Crystal record: Au6TeSe6 (R-3m)

This crystal was built from Ag6TeO6 (R-3; itself a constructed crystal) by replacing O by Se, then replacing Ag by Au.

Method
r2SCAN: meta-GGA DFT (our DFT code), gave the structure
HSE06: hybrid DFT (our DFT code), relaxed for itself
PBEsol: plane-wave DFT (our DFT code), relaxed for itself
SevenNet-l3i5: machine-learned potential, relaxed for itself

Computing times, on virtual CPUs of a shared AMD EPYC server
Method | k-points | One run
r2SCAN (our DFT code) | 6×6×6 | 2 min on 1 CPU
PBEsol (our DFT code) | 6×6×6 | 81 s on 1 CPU
TASK (VASP) | 6×6×6 | not given
r2SCAN+SOC (our DFT code) | 6×6×6 | 96 s on 4 CPUs
HSE06 (our DFT code) | 6×6×6 | 65 s on 16 CPUs
SevenNet-l3i5 | n/a | under 1 s on 1 CPU
One run is the wall time to compute the 13-atom cell from scratch, at fixed geometry with those k-points, plus any analysis of its bands, orbitals and charges, which differs between methods.

The cell's proportions changed by 22% as it relaxed. A machine-learned potential finds that this structure, once disturbed, distorts and gains at least 82 meV per atom. HSE06 tends to make a metal's bands too wide and its moments too large, so a GGA is often nearer to measurement. The density of states is a broadened average over interpolated bands, and can be 20% or more from the value at the Fermi level itself. The k-mesh alone can make changes of about 3% in the density of states, so its trend here is hardly resolved.

Properties
Property | r2SCAN | HSE06 | PBEsol | SevenNet-l3i5
Formation energy (eV/atom) | 0.121 | 0.129 | 0.140 | 0.038
Volume per atom (Å³) | 23.75 | 23.70 | 22.94 | 24.43
Density of states within 0.4 eV of E_F (states/eV per atom) | 0.41 | 0.34 | 0.44 | n/a
Highest phonon at Γ (cm⁻¹) | 210 | n/a | 212 | 195

It has no band gap in r2SCAN, and the states at the Fermi level are mainly Se p and Au d. It has none in HSE06 either.

Stability
At 0 K, r2SCAN finds it unstable, with imaginary vibration at the zone centre (down to 39i cm⁻¹). In r2SCAN it is unstable against its elements.

Structure
{"space_group": "R-3m (No. 166, hexagonal axes)", "abc_angstrom": [11.338, 11.338, 8.32], "angles": [90, 90, 120], "sites": [["Se", "18h", 0.1103, 0.2207, 0.2062], ["Au", "18h", 0.3981, 0.199, 0.0031], ["Te", "3a", 0, 0, 0]]}